Relaxed surfaces of Cr3MoMg2C2 (P63/mmc)

Miller indices refer to the conventional cell with roughly a = 6.0 Å, c = 13.8 Å. A slab's termination, or an adsorbate's site, needn't be the most stable one. Unless it was free, the lattice is the bulk crystal's, which may come from another functional.

A (0001) slab (8 C, 12 Cr, 8 Mg and 4 Mo atoms, net moment 1.8 μB), relaxed in r2SCAN with the first 12 atoms held:
32
Lattice="5.9347 0 0 -2.938 5.1564 0 0 0 26.1892" pbc="T T F"
Mg -0.014 1.708 11.911
Mg 2.99 1.706 11.911
Mg -1.46 4.255 11.911
Mg 1.499 4.295 11.911
Cr 1.493 0.849 14.278
Mo 0.049 3.426 14.296
Cr 3.001 3.45 14.294
Cr 4.504 0.845 14.369
C 0.001 0.001 15.405
C 1.504 2.588 15.405
C 4.458 2.584 15.386
C 0.038 5.153 15.424
Cr 0.023 1.67 7.285
Mo 2.97 1.739 7.322
Cr 1.565 4.32 7.3
Cr -1.48 4.317 7.355
C 2.996 0.01 8.371
C 1.521 2.581 8.399
C 4.455 2.554 8.43
C -2.928 5.142 8.449
Cr 4.494 0.844 9.479
Mo 0.042 3.434 9.504
Cr 3.003 3.446 9.517
Cr 1.489 0.861 9.557
Cr -1.484 4.323 16.438
Cr 0.005 1.712 16.497
Mo 2.964 1.736 16.532
Cr 1.521 4.314 16.497
Mg 0.011 3.429 18.795
Mg 1.466 0.838 18.866
Mg 4.464 0.84 18.883
Mg 2.993 3.453 18.877

A (0001) slab (8 C, 12 Cr, 8 Mg and 4 Mo atoms, net moment 0.8 μB), relaxed in r2SCAN with the first 12 atoms held:
32
Lattice="5.9347 0 0 -2.938 5.1564 0 0 0 28.5566" pbc="T T F"
Cr -1.496 4.331 11.821
Cr -0.001 1.718 11.911
Mo 2.953 1.738 11.893
Cr 1.512 4.315 11.895
Mg 1.491 0.834 14.278
Mg 4.42 0.838 14.278
Mg 0.002 3.443 14.278
Mg 2.99 3.428 14.278
Cr -0.001 1.718 16.646
Mo 2.953 1.738 16.663
Cr -1.496 4.331 16.736
Cr 1.512 4.315 16.662
Mg 1.479 4.343 7.442
Mg -1.403 2.584 7.453
Cr 1.466 0.868 9.558
Cr 4.487 0.853 9.749
Mo 0.044 3.447 9.693
Cr 2.985 3.485 9.695
C 5.929 0.007 10.783
C 1.494 2.591 10.77
C 4.444 2.596 10.773
C 0.019 5.15 10.793
C 5.928 0.005 17.76
C -1.463 2.601 17.819
C 1.484 2.601 17.782
C 0.022 5.136 17.765
Cr 4.474 0.848 18.784
Cr 1.476 0.868 18.847
Cr 2.986 3.467 18.85
Mo 0.061 3.438 18.924
Mg 0.036 0.062 21.025
Mg 2.929 1.707 21.028

A (0001) slab (16 C, 24 Cr, 16 Mg and 8 Mo atoms), relaxed in r2SCAN:
64
Lattice="5.9347 0 0 -0.0586 10.3128 0 0 0 28.5566" pbc="T T F"
Mg 1.471 6.342 7.383
Mg 4.389 6.411 7.357
Mg 2.929 9.172 7.512
Mg 5.873 9.244 7.552
Cr -0.001 1.494 9.571
Mo 3.008 1.554 9.615
Cr 4.377 4.304 9.571
Cr 1.524 4.306 9.653
Mo -0.019 6.844 9.698
Cr 2.944 6.84 9.738
Cr 1.429 9.372 9.794
Cr 4.411 9.374 9.864
C 1.475 2.485 10.588
C 4.449 2.497 10.62
C 2.939 5.123 10.793
C 5.902 5.119 10.775
C 5.867 10.21 10.847
C 1.443 7.654 10.854
C 4.405 7.672 10.852
C 2.91 10.244 10.865
Cr 1.451 0.812 11.816
Cr 2.953 3.341 11.815
Mo 5.911 3.325 11.761
Cr 4.453 0.824 11.875
Cr 1.458 5.919 11.892
Cr 4.39 5.903 11.852
Cr -0.042 8.526 11.992
Mo 2.901 8.513 11.982
Mg 2.953 1.638 14.241
Mg -0.002 1.656 14.222
Mg 1.436 4.237 14.205
Mg 4.444 4.238 14.202
Mg 2.937 6.812 14.332
Mg 5.891 6.794 14.313
Mg 4.374 9.394 14.35
Mg 1.447 9.394 14.353
Cr 2.954 3.369 16.562
Mo 5.898 3.356 16.573
Cr 1.452 0.747 16.703
Cr 4.455 0.762 16.663
Cr 1.457 5.98 16.679
Cr 4.389 5.968 16.739
Cr -0.044 8.497 16.739
Mo 2.915 8.481 16.794
C 1.467 2.515 17.702
C 4.439 2.497 17.7
C -0.029 5.087 17.689
C 2.928 5.053 17.707
C -0.058 10.279 17.762
C 2.906 10.275 17.779
C 1.453 7.653 17.934
C 4.413 7.641 17.967
Cr 1.473 4.217 18.691
Cr 0.006 1.683 18.817
Cr 4.425 4.215 18.761
Mo 2.978 1.687 18.856
Mo 0.011 6.71 18.94
Cr 4.462 9.462 18.901
Cr 2.937 6.65 18.983
Cr 1.38 9.46 18.983
Mg -0.009 4.017 21.043
Mg 2.934 4.087 21.003
Mg 4.467 1.186 21.171
Mg 1.451 1.255 21.197
